Relaxed surfaces of MoSi2O6 (C2/c)

Miller indices refer to the conventional cell with roughly a = 9.9 Å, b = 9.2 Å, c = 5.4 Å, beta = 110.4°. A slab's termination, or an adsorbate's site, needn't be the most stable one. Unless it was free, the lattice is the bulk crystal's, which may come from another functional.

A (110) slab with H2O added as an adsorbate (2 H, 8 Mo, 49 O and 16 Si atoms, net moment 16 μB), relaxed in r2SCAN+U with the first 22 atoms held:
75
Lattice="-3.6457 6.4196 0 -7.089 -6.4196 0 0 0 26.6628" pbc="T T F"
O -7.667 0.915 5.972
O -2.3 0.914 5.973
O -9.004 -2.677 6.187
O -3.642 -2.675 6.187
Mo -8.591 -0.758 6.508
Mo -3.228 -0.757 6.508
Si -7.507 2.273 6.895
Si -2.138 2.272 6.896
O -10.144 0.096 7.031
O -4.78 0.101 7.029
O -5.269 -4.092 7.732
O -3.546 2.329 7.731
O -7.942 -4.313 7.879
O -6.221 2.109 7.877
Si -6.535 -5.045 8.103
Si -4.814 1.378 8.103
O -7.615 -0.752 8.187
O -2.249 -0.754 8.186
O -6.418 -5.607 9.602
Si -7.761 -1.484 9.613
Si -2.394 -1.485 9.612
O -4.697 0.817 9.602
O -9.145 -2.309 9.734
O -3.778 -2.307 9.735
O -6.451 -2.408 9.837
O -4.733 4.01 9.837
Si -5.075 -2.511 10.69
Si -3.354 3.909 10.687
O -7.738 -0.365 10.844
O -2.377 -0.341 10.823
O -5.044 -3.937 11.425
Mo -9.48 0.674 11.422
Mo -4.13 0.676 11.413
O -3.33 2.481 11.422
O -5.065 -1.189 11.706
O -3.351 5.228 11.704
O -7.621 -5.143 12.381
O -5.914 1.276 12.379
O -5.953 4.05 12.64
O -7.591 -2.409 12.689
Mo -6.827 -0.605 12.712
Mo -1.472 -0.591 12.682
O -8.593 0.414 13.271
O -3.245 0.434 13.288
Si -7.614 -3.838 13.412
Si -5.953 2.62 13.363
O -4.56 2.549 14.199
O -6.285 -4.001 14.323
O -7.25 2.433 14.303
O -1.864 2.435 14.319
Si -3.259 1.642 14.402
O -6.186 -0.746 14.516
O -0.823 -0.711 14.474
Si -8.588 1.536 14.497
O -8.581 0.799 15.908
O -3.422 1.054 15.919
Si -4.363 5.255 16.024
Si -6.096 -1.19 16.071
O -4.685 -1.934 16.343
O -5.634 4.282 16.337
O -2.964 4.501 16.283
O -7.328 -2.214 16.439
O -0.825 0.158 17.001
O -6.18 0.088 17.091
Si -8.757 -2.107 17.258
Si -3.343 -2.11 17.251
Mo -2.526 0.985 17.528
Mo -7.76 0.98 17.677
H -6.73 -5.354 17.799
H -6.334 -3.858 17.843
O -1.918 2.819 17.932
O -7.156 2.843 17.959
O -6.116 -4.712 18.247
O -8.59 -0.787 18.191
O -3.175 -0.757 18.18

A (110) slab with H2O added as an adsorbate (2 H, 8 Mo, 49 O and 16 Si atoms, net moment 16 μB), relaxed in r2SCAN+U with the first 22 atoms held:
75
Lattice="-3.6457 6.4196 0 -7.089 -6.4196 0 0 0 26.6628" pbc="T T F"
O -7.667 0.915 5.972
O -2.3 0.914 5.973
O -9.004 -2.677 6.187
O -3.642 -2.675 6.187
Mo -8.591 -0.758 6.508
Mo -3.228 -0.757 6.508
Si -7.507 2.273 6.895
Si -2.138 2.272 6.896
O -10.144 0.096 7.031
O -4.78 0.101 7.029
O -5.269 -4.092 7.732
O -3.546 2.329 7.731
O -7.942 -4.313 7.879
O -6.221 2.109 7.877
Si -6.535 -5.045 8.103
Si -4.814 1.378 8.103
O -7.615 -0.752 8.187
O -2.249 -0.754 8.186
O -6.418 -5.607 9.602
Si -7.761 -1.484 9.613
Si -2.394 -1.485 9.612
O -4.697 0.817 9.602
O -9.156 -2.296 9.662
O -3.799 -2.273 9.723
O -6.474 -2.433 9.812
O -4.753 3.992 9.843
Si -3.336 3.894 10.646
Si -5.098 -2.522 10.657
O -7.76 -0.402 10.884
O -2.393 -0.375 10.871
O -5.011 -3.924 11.412
Mo -9.405 0.663 11.402
Mo -4.11 0.697 11.416
O -3.253 2.482 11.387
O -5.151 -1.208 11.694
O -3.306 5.178 11.68
O -7.433 -5.243 12.454
O -5.719 1.239 12.478
Mo -1.387 -0.67 12.677
O -7.52 -2.521 12.76
Mo -6.742 -0.698 12.802
O -5.832 3.971 12.752
O -8.402 0.373 13.295
O -3.13 0.384 13.271
Si -7.459 -3.925 13.502
Si -5.763 2.557 13.506
O -4.368 2.474 14.331
O -6.09 -4.041 14.353
O -7.056 2.332 14.447
O -1.672 2.26 14.439
O -4.228 5.561 14.408
Si -3.098 1.49 14.485
O -6.095 -0.776 14.601
Si -8.421 1.464 14.554
O -3.201 0.758 15.922
O -8.541 0.716 15.959
Si -4.185 5.13 15.95
Si -6.017 -1.198 16.159
O -5.536 4.292 16.323
O -2.853 4.282 16.296
O -4.595 -1.924 16.435
O -7.232 -2.273 16.48
O -0.528 0.047 16.909
O -6.191 0.052 17.191
Si -8.657 -2.282 17.266
Si -3.204 -1.961 17.265
Mo -2.089 0.92 17.482
H -6.227 -4.116 17.83
Mo -7.926 0.669 17.813
O -1.716 2.716 18.051
O -3.009 -0.641 18.203
O -6.929 3.078 18.176
O -8.593 -1.027 18.32
O -5.578 -4.456 18.462
H -4.149 -3.356 18.633

A (110) slab with H2O added as an adsorbate (2 H, 8 Mo, 49 O and 16 Si atoms, net moment 16 μB), relaxed in r2SCAN+U with the first 22 atoms held:
75
Lattice="-3.6457 6.4196 0 -7.089 -6.4196 0 0 0 26.6628" pbc="T T F"
O -7.667 0.915 5.972
O -2.3 0.914 5.973
O -9.004 -2.677 6.187
O -3.642 -2.675 6.187
Mo -8.591 -0.758 6.508
Mo -3.228 -0.757 6.508
Si -7.507 2.273 6.895
Si -2.138 2.272 6.896
O -10.144 0.096 7.031
O -4.78 0.101 7.029
O -5.269 -4.092 7.732
O -3.546 2.329 7.731
O -7.942 -4.313 7.879
O -6.221 2.109 7.877
Si -6.535 -5.045 8.103
Si -4.814 1.378 8.103
O -7.615 -0.752 8.187
O -2.249 -0.754 8.186
O -6.418 -5.607 9.602
Si -7.761 -1.484 9.613
Si -2.394 -1.485 9.612
O -4.697 0.817 9.602
O -9.156 -2.297 9.66
O -3.8 -2.272 9.725
O -6.474 -2.432 9.815
O -4.754 3.99 9.841
Si -3.336 3.893 10.644
Si -5.098 -2.518 10.66
O -7.761 -0.406 10.887
O -2.392 -0.374 10.868
O -5.013 -3.921 11.415
Mo -9.4 0.665 11.401
Mo -4.112 0.696 11.418
O -3.252 2.48 11.384
O -5.15 -1.206 11.698
O -3.306 5.18 11.676
O -7.428 -5.243 12.457
O -5.722 1.234 12.484
Mo -1.387 -0.67 12.671
O -5.832 3.97 12.745
O -7.509 -2.526 12.772
Mo -6.747 -0.705 12.811
O -8.394 0.378 13.297
O -3.13 0.387 13.267
Si -7.454 -3.933 13.512
Si -5.762 2.559 13.503
O -4.365 2.479 14.325
O -6.087 -4.05 14.366
O -7.054 2.34 14.447
O -1.672 2.258 14.443
O -4.223 5.563 14.399
Si -3.101 1.489 14.484
O -6.102 -0.791 14.617
Si -8.412 1.464 14.561
O -3.208 0.754 15.917
Si -4.181 5.146 15.945
O -8.522 0.713 15.963
Si -6.017 -1.209 16.173
O -5.53 4.307 16.32
O -2.846 4.307 16.295
O -7.233 -2.282 16.51
O -4.597 -1.939 16.453
O -0.531 0.072 16.888
O -6.185 0.042 17.206
Si -8.667 -2.274 17.284
Si -3.194 -1.953 17.269
Mo -2.093 0.936 17.476
H -6.144 -4.023 17.767
Mo -7.918 0.666 17.819
O -1.76 2.73 18.07
O -3.003 -0.627 18.198
O -6.891 3.091 18.188
O -8.598 -1.017 18.337
O -5.557 -4.423 18.425
H -4.121 -3.372 18.629

A (110) slab with H2O added as an adsorbate (2 H, 8 Mo, 49 O and 16 Si atoms, net moment 14 μB), relaxed in r2SCAN+U with the first 22 atoms held:
75
Lattice="-3.6457 6.4196 0 -7.089 -6.4196 0 0 0 26.6628" pbc="T T F"
O -7.667 0.915 5.972
O -2.3 0.914 5.973
O -9.004 -2.677 6.187
O -3.642 -2.675 6.187
Mo -8.591 -0.758 6.508
Mo -3.228 -0.757 6.508
Si -7.507 2.273 6.895
Si -2.138 2.272 6.896
O -10.144 0.096 7.031
O -4.78 0.101 7.029
O -5.269 -4.092 7.732
O -3.546 2.329 7.731
O -7.942 -4.313 7.879
O -6.221 2.109 7.877
Si -6.535 -5.045 8.103
Si -4.814 1.378 8.103
O -7.615 -0.752 8.187
O -2.249 -0.754 8.186
O -6.418 -5.607 9.602
Si -7.761 -1.484 9.613
Si -2.394 -1.485 9.612
O -4.697 0.817 9.602
O -9.172 -2.27 9.672
O -3.807 -2.266 9.679
O -6.483 -2.447 9.815
O -4.761 3.972 9.812
Si -5.087 -2.525 10.634
Si -3.362 3.885 10.626
O -7.746 -0.403 10.881
O -2.377 -0.387 10.867
O -4.97 -3.924 11.389
Mo -9.391 0.682 11.393
Mo -4.056 0.677 11.392
O -3.247 2.491 11.385
O -5.123 -1.215 11.674
O -3.394 5.202 11.663
O -7.349 -5.228 12.485
O -5.646 1.196 12.485
Mo -1.335 -0.692 12.742
O -5.832 3.93 12.697
O -7.505 -2.523 12.751
Mo -6.709 -0.714 12.793
O -8.366 0.375 13.283
O -3.034 0.38 13.272
Si -7.382 -3.913 13.515
Si -5.702 2.548 13.471
O -5.997 -3.995 14.34
O -4.276 2.515 14.251
Si -3.026 1.533 14.445
O -6.964 2.295 14.442
Si -8.352 1.471 14.537
O -1.595 2.264 14.456
O -4.364 5.599 14.542
O -6.085 -0.883 14.596
O -3.267 0.875 15.925
O -8.498 0.774 15.966
Si -5.988 -1.384 16.134
Si -4.258 5.094 16.077
O -2.843 4.367 16.326
O -4.574 -2.145 16.359
O -5.517 4.098 16.381
O -7.223 -2.424 16.487
O -0.744 -0.032 17.084
O -6.069 -0.168 17.2
Si -8.642 -2.278 17.304
Si -3.238 -2.286 17.27
Mo -2.436 0.816 17.573
Mo -7.654 0.828 17.724
H -6.247 -4.018 17.775
H -6.628 -5.491 17.863
O -7.08 2.633 17.951
O -1.862 2.663 17.982
O -8.452 -0.924 18.205
O -3.085 -0.945 18.208
O -6.042 -4.818 18.285

A (110) slab with H2O added as an adsorbate (2 H, 8 Mo, 49 O and 16 Si atoms, net moment 16 μB), relaxed in r2SCAN+U with the first 22 atoms held:
75
Lattice="-3.6457 6.4196 0 -7.089 -6.4196 0 0 0 26.6628" pbc="T T F"
O -7.667 0.915 5.972
O -2.3 0.914 5.973
O -9.004 -2.677 6.187
O -3.642 -2.675 6.187
Mo -8.591 -0.758 6.508
Mo -3.228 -0.757 6.508
Si -7.507 2.273 6.895
Si -2.138 2.272 6.896
O -10.144 0.096 7.031
O -4.78 0.101 7.029
O -5.269 -4.092 7.732
O -3.546 2.329 7.731
O -7.942 -4.313 7.879
O -6.221 2.109 7.877
Si -6.535 -5.045 8.103
Si -4.814 1.378 8.103
O -7.615 -0.752 8.187
O -2.249 -0.754 8.186
O -6.418 -5.607 9.602
Si -7.761 -1.484 9.613
Si -2.394 -1.485 9.612
O -4.697 0.817 9.602
O -9.173 -2.27 9.672
O -3.807 -2.267 9.679
O -6.483 -2.448 9.816
O -4.761 3.972 9.812
Si -5.086 -2.524 10.635
Si -3.362 3.886 10.626
O -7.746 -0.41 10.885
O -2.378 -0.385 10.865
O -4.971 -3.922 11.394
Mo -9.389 0.681 11.393
Mo -4.059 0.68 11.393
O -3.246 2.493 11.386
O -5.121 -1.213 11.673
O -3.395 5.202 11.663
O -7.338 -5.23 12.498
O -5.651 1.199 12.486
Mo -1.338 -0.689 12.739
O -5.849 3.934 12.702
O -7.464 -2.537 12.785
Mo -6.701 -0.72 12.799
O -8.354 0.373 13.27
O -3.038 0.387 13.269
Si -7.369 -3.931 13.546
Si -5.711 2.551 13.475
O -4.281 2.524 14.249
O -6.003 -4.048 14.404
Si -3.033 1.538 14.445
O -6.966 2.283 14.457
O -1.597 2.261 14.467
O -4.366 5.615 14.535
O -6.069 -0.875 14.604
Si -8.34 1.434 14.552
O -8.409 0.625 15.927
O -3.278 0.88 15.921
Si -5.995 -1.347 16.149
Si -4.267 5.114 16.073
O -2.862 4.365 16.314
O -4.592 -2.106 16.412
O -5.538 4.143 16.382
O -7.232 -2.369 16.518
O -0.733 0.003 17.07
O -6.069 -0.082 17.184
Si -3.239 -2.259 17.307
Si -8.674 -2.245 17.315
Mo -2.436 0.842 17.567
Mo -7.65 0.838 17.723
H -6.636 -5.468 17.8
H -6.216 -3.978 17.766
O -7.031 2.691 18.017
O -1.859 2.682 17.985
O -6.012 -4.815 18.213
O -8.517 -0.916 18.238
O -3.081 -0.898 18.227

A (110) slab with NH3 added as an adsorbate (3 H, 8 Mo, 1 N, 48 O and 16 Si atoms, net moment 16 μB), relaxed in r2SCAN+U with the first 22 atoms held:
76
Lattice="-3.6457 6.4196 0 -7.089 -6.4196 0 0 0 26.6628" pbc="T T F"
O -7.667 0.915 5.972
O -2.3 0.914 5.973
O -9.004 -2.677 6.187
O -3.642 -2.675 6.187
Mo -8.591 -0.758 6.508
Mo -3.228 -0.757 6.508
Si -7.507 2.273 6.895
Si -2.138 2.272 6.896
O -10.144 0.096 7.031
O -4.78 0.101 7.029
O -5.269 -4.092 7.732
O -3.546 2.329 7.731
O -7.942 -4.313 7.879
O -6.221 2.109 7.877
Si -6.535 -5.045 8.103
Si -4.814 1.378 8.103
O -7.615 -0.752 8.187
O -2.249 -0.754 8.186
O -6.418 -5.607 9.602
Si -7.761 -1.484 9.613
Si -2.394 -1.485 9.612
O -4.697 0.817 9.602
O -9.148 -2.303 9.73
O -3.78 -2.306 9.732
O -6.458 -2.412 9.842
O -4.736 4.007 9.843
Si -5.075 -2.508 10.688
Si -3.353 3.913 10.688
O -2.382 -0.353 10.832
O -7.745 -0.349 10.831
O -5.048 -3.935 11.423
Mo -9.493 0.683 11.421
Mo -4.121 0.689 11.429
O -3.324 2.487 11.422
O -5.068 -1.186 11.701
O -3.347 5.234 11.7
O -7.629 -5.134 12.373
O -5.904 1.285 12.391
O -7.612 -2.385 12.674
Mo -6.836 -0.59 12.676
Mo -1.476 -0.59 12.679
O -5.888 4.026 12.71
O -8.599 0.429 13.281
O -3.229 0.431 13.29
Si -7.645 -3.819 13.394
Si -5.905 2.59 13.426
O -6.281 -3.942 14.272
O -7.229 2.412 14.344
O -4.557 2.447 14.311
O -1.872 2.438 14.308
O -6.16 -0.72 14.474
O -0.777 -0.697 14.46
Si -8.609 1.576 14.475
Si -3.221 1.56 14.524
O -8.688 0.903 15.938
Si -6.058 -1.233 15.987
O -3.219 0.913 15.978
Si -4.34 5.213 15.976
O -2.946 4.462 16.236
O -4.669 -1.984 16.267
O -5.616 4.264 16.34
O -7.34 -2.159 16.37
O -6.084 0.066 17.035
O -0.711 0.065 17.038
Si -8.747 -2.106 17.211
Si -3.354 -2.119 17.209
Mo -7.632 0.929 17.547
Mo -2.233 0.894 17.71
O -7.193 2.82 17.928
O -1.862 2.864 17.955
O -8.588 -0.736 18.137
O -3.183 -0.801 18.18
H -0.266 0.233 19.449
N -1.149 0.682 19.684
H -0.955 1.581 20.11
H -1.634 0.089 20.347

A (110) slab with NH3 added as an adsorbate (3 H, 8 Mo, 1 N, 48 O and 16 Si atoms, net moment 16 μB), relaxed in r2SCAN+U with the first 22 atoms held:
76
Lattice="-3.6457 6.4196 0 -7.089 -6.4196 0 0 0 26.6628" pbc="T T F"
O -7.667 0.915 5.972
O -2.3 0.914 5.973
O -9.004 -2.677 6.187
O -3.642 -2.675 6.187
Mo -8.591 -0.758 6.508
Mo -3.228 -0.757 6.508
Si -7.507 2.273 6.895
Si -2.138 2.272 6.896
O -10.144 0.096 7.031
O -4.78 0.101 7.029
O -5.269 -4.092 7.732
O -3.546 2.329 7.731
O -7.942 -4.313 7.879
O -6.221 2.109 7.877
Si -6.535 -5.045 8.103
Si -4.814 1.378 8.103
O -7.615 -0.752 8.187
O -2.249 -0.754 8.186
O -6.418 -5.607 9.602
Si -7.761 -1.484 9.613
Si -2.394 -1.485 9.612
O -4.697 0.817 9.602
O -9.168 -2.272 9.679
O -3.802 -2.276 9.693
O -6.473 -2.431 9.829
O -4.756 3.989 9.824
Si -3.359 3.918 10.642
Si -5.08 -2.516 10.653
O -7.746 -0.404 10.884
O -2.393 -0.402 10.872
O -4.975 -3.927 11.397
Mo -9.397 0.677 11.39
Mo -4.029 0.703 11.408
O -3.273 2.506 11.376
O -5.101 -1.233 11.729
O -3.356 5.198 11.702
O -7.331 -5.282 12.507
O -5.628 1.128 12.584
O -7.478 -2.588 12.68
Mo -6.786 -0.8 12.778
Mo -1.387 -0.705 12.779
O -5.755 3.896 12.82
O -2.836 0.526 13.168
O -8.338 0.371 13.301
Si -7.4 -3.965 13.522
Si -5.655 2.477 13.573
O -6.001 -4.012 14.345
O -1.593 2.274 14.439
O -4.281 2.409 14.398
H -4.543 -0.491 14.529
O -6.964 2.267 14.515
Si -8.365 1.458 14.56
O -6.268 -1.151 14.666
Si -2.995 1.466 14.738
O -4.485 5.637 14.723
N -3.825 -0.161 15.172
H -3.161 -0.928 15.266
O -8.531 0.743 15.996
H -4.28 -0.019 16.07
Si -6.182 -1.558 16.222
Si -4.359 5.126 16.235
O -2.908 1.666 16.401
O -4.762 -2.271 16.585
O -5.688 4.195 16.565
O -2.982 4.398 16.601
O -7.431 -2.452 16.698
O -6.122 -0.149 17.103
O -0.775 -0.017 17.318
Si -3.397 -2.265 17.501
Si -8.797 -2.242 17.589
Mo -7.63 0.823 17.691
Mo -2.251 0.885 17.982
O -7.133 2.668 18.223
O -3.27 -0.83 18.314
O -8.53 -0.796 18.368
O -1.896 2.815 18.482

A (110) slab with NH3 added as an adsorbate (3 H, 8 Mo, 1 N, 48 O and 16 Si atoms, net moment 14 μB), relaxed in r2SCAN+U with the first 22 atoms held:
76
Lattice="-3.6457 6.4196 0 -7.089 -6.4196 0 0 0 26.6628" pbc="T T F"
O -7.667 0.915 5.972
O -2.3 0.914 5.973
O -9.004 -2.677 6.187
O -3.642 -2.675 6.187
Mo -8.591 -0.758 6.508
Mo -3.228 -0.757 6.508
Si -7.507 2.273 6.895
Si -2.138 2.272 6.896
O -10.144 0.096 7.031
O -4.78 0.101 7.029
O -5.269 -4.092 7.732
O -3.546 2.329 7.731
O -7.942 -4.313 7.879
O -6.221 2.109 7.877
Si -6.535 -5.045 8.103
Si -4.814 1.378 8.103
O -7.615 -0.752 8.187
O -2.249 -0.754 8.186
O -6.418 -5.607 9.602
Si -7.761 -1.484 9.613
Si -2.394 -1.485 9.612
O -4.697 0.817 9.602
O -9.173 -2.268 9.674
O -3.805 -2.271 9.675
O -6.483 -2.447 9.817
O -4.763 3.971 9.815
Si -5.083 -2.528 10.63
Si -3.364 3.894 10.628
O -7.746 -0.397 10.873
O -2.386 -0.396 10.872
O -4.971 -3.922 11.392
Mo -9.41 0.681 11.392
Mo -4.036 0.689 11.402
O -3.245 2.497 11.385
O -5.114 -1.21 11.665
O -3.401 5.207 11.662
O -7.352 -5.225 12.488
O -5.636 1.193 12.496
O -7.495 -2.513 12.743
Mo -6.706 -0.707 12.753
Mo -1.352 -0.698 12.758
O -5.799 3.905 12.764
O -8.367 0.379 13.269
O -3.006 0.381 13.299
Si -7.394 -3.905 13.513
Si -5.662 2.514 13.526
O -5.991 -3.978 14.332
O -4.262 2.442 14.329
Si -8.362 1.475 14.507
O -6.944 2.247 14.49
O -1.582 2.277 14.461
O -4.337 5.591 14.54
O -6.063 -0.86 14.562
Si -2.987 1.474 14.567
O -8.518 0.725 15.938
O -3.117 0.823 16.02
Si -5.934 -1.366 16.077
Si -4.23 5.075 16.059
O -4.527 -2.092 16.345
O -2.802 4.35 16.259
O -5.478 4.082 16.43
O -7.197 -2.321 16.483
O -5.988 -0.064 17.106
O -0.632 -0.111 17.126
Si -8.628 -2.194 17.262
Si -3.213 -2.231 17.291
Mo -7.531 0.857 17.57
Mo -2.146 0.85 17.76
O -7.089 2.712 18.032
O -1.822 2.73 17.969
O -3.022 -0.883 18.213
O -8.479 -0.841 18.188
H -0.129 0.083 19.388
N -0.988 0.541 19.693
H -7.836 -5.022 20.179
H -1.462 -0.076 20.34

A (110) slab with NH3 added as an adsorbate (3 H, 8 Mo, 1 N, 48 O and 16 Si atoms, net moment 16 μB), relaxed in r2SCAN+U with the first 22 atoms held:
76
Lattice="-3.6457 6.4196 0 -7.089 -6.4196 0 0 0 26.6628" pbc="T T F"
O -7.667 0.915 5.972
O -2.3 0.914 5.973
O -9.004 -2.677 6.187
O -3.642 -2.675 6.187
Mo -8.591 -0.758 6.508
Mo -3.228 -0.757 6.508
Si -7.507 2.273 6.895
Si -2.138 2.272 6.896
O -10.144 0.096 7.031
O -4.78 0.101 7.029
O -5.269 -4.092 7.732
O -3.546 2.329 7.731
O -7.942 -4.313 7.879
O -6.221 2.109 7.877
Si -6.535 -5.045 8.103
Si -4.814 1.378 8.103
O -7.615 -0.752 8.187
O -2.249 -0.754 8.186
O -6.418 -5.607 9.602
Si -7.761 -1.484 9.613
Si -2.394 -1.485 9.612
O -4.697 0.817 9.602
O -9.172 -2.27 9.676
O -3.803 -2.274 9.673
O -6.483 -2.447 9.815
O -4.762 3.973 9.817
Si -5.083 -2.528 10.627
Si -3.363 3.898 10.631
O -7.746 -0.395 10.871
O -2.388 -0.402 10.878
O -4.97 -3.922 11.39
Mo -9.411 0.682 11.394
Mo -4.031 0.691 11.401
O -3.248 2.501 11.391
O -5.111 -1.21 11.66
O -3.398 5.21 11.664
O -7.356 -5.228 12.489
O -5.627 1.191 12.504
O -7.49 -2.515 12.738
Mo -6.705 -0.706 12.748
Mo -1.351 -0.704 12.767
O -5.763 3.895 12.792
O -8.366 0.379 13.267
O -2.988 0.385 13.295
Si -7.394 -3.905 13.512
Si -5.653 2.496 13.549
O -5.993 -3.984 14.333
O -4.271 2.402 14.382
O -6.053 -0.857 14.55
Si -8.365 1.468 14.515
O -6.949 2.244 14.493
O -1.585 2.287 14.46
Si -2.972 1.457 14.584
O -4.316 5.589 14.552
O -8.519 0.713 15.938
O -3.042 0.745 16.008
Si -5.935 -1.382 16.06
Si -4.214 5.055 16.058
O -4.53 -2.115 16.317
O -2.806 4.321 16.292
O -5.48 4.101 16.449
O -7.201 -2.321 16.461
O -5.969 -0.08 17.097
O -0.585 -0.096 17.127
Si -3.236 -2.257 17.288
Si -8.617 -2.246 17.285
Mo -7.524 0.807 17.579
Mo -2.107 0.752 17.773
O -7.1 2.683 18.013
O -1.749 2.724 18.029
O -8.468 -0.865 18.193
O -3.072 -0.933 18.25
H -0.163 0.107 19.54
N -1.05 0.553 19.764
H -0.865 1.453 20.191
H -1.54 -0.041 20.422

A (110) slab (8 Mo, 48 O and 16 Si atoms, net moment 16 μB), relaxed in r2SCAN+U with the first 22 atoms held:
72
Lattice="-3.6457 6.4196 0 -7.089 -6.4196 0 0 0 26.6628" pbc="T T F"
O -7.667 0.915 5.972
O -2.3 0.914 5.973
O -9.004 -2.677 6.187
O -3.642 -2.675 6.187
Mo -8.591 -0.758 6.508
Mo -3.228 -0.757 6.508
Si -7.507 2.273 6.895
Si -2.138 2.272 6.896
O -10.144 0.096 7.031
O -4.78 0.101 7.029
O -5.269 -4.092 7.732
O -3.546 2.329 7.731
O -7.942 -4.313 7.879
O -6.221 2.109 7.877
Si -6.535 -5.045 8.103
Si -4.814 1.378 8.103
O -7.615 -0.752 8.187
O -2.249 -0.754 8.186
O -6.418 -5.607 9.602
Si -7.761 -1.484 9.613
Si -2.394 -1.485 9.612
O -4.697 0.817 9.602
O -9.172 -2.27 9.674
O -3.805 -2.271 9.674
O -6.484 -2.449 9.816
O -4.762 3.972 9.816
Si -5.084 -2.527 10.629
Si -3.362 3.894 10.629
O -7.749 -0.399 10.875
O -2.383 -0.399 10.874
O -4.969 -3.921 11.39
Mo -9.405 0.685 11.397
Mo -4.038 0.687 11.396
O -3.247 2.499 11.39
O -5.116 -1.211 11.662
O -3.395 5.209 11.663
O -7.353 -5.226 12.494
O -5.631 1.194 12.493
O -7.495 -2.517 12.768
Mo -6.708 -0.704 12.759
Mo -1.343 -0.703 12.759
O -5.777 3.904 12.767
O -8.365 0.38 13.28
O -2.998 0.383 13.281
Si -7.385 -3.912 13.529
Si -5.664 2.509 13.527
O -5.988 -3.995 14.346
O -4.266 2.43 14.344
Si -8.354 1.464 14.542
Si -2.988 1.467 14.543
O -6.946 2.256 14.479
O -1.577 2.255 14.482
O -6.046 -0.83 14.552
O -4.329 5.588 14.553
O -8.488 0.724 15.965
O -3.127 0.732 15.967
Si -5.928 -1.382 16.054
Si -4.208 5.037 16.056
O -4.518 -2.111 16.28
O -2.798 4.308 16.282
O -7.192 -2.335 16.43
O -5.471 4.083 16.434
O -5.963 -0.1 17.12
O -0.598 -0.1 17.12
Si -8.602 -2.277 17.264
Si -3.236 -2.276 17.266
Mo -7.518 0.753 17.647
Mo -2.152 0.754 17.646
O -7.105 2.669 17.972
O -1.735 2.669 17.972
O -8.44 -0.921 18.189
O -3.075 -0.92 18.189
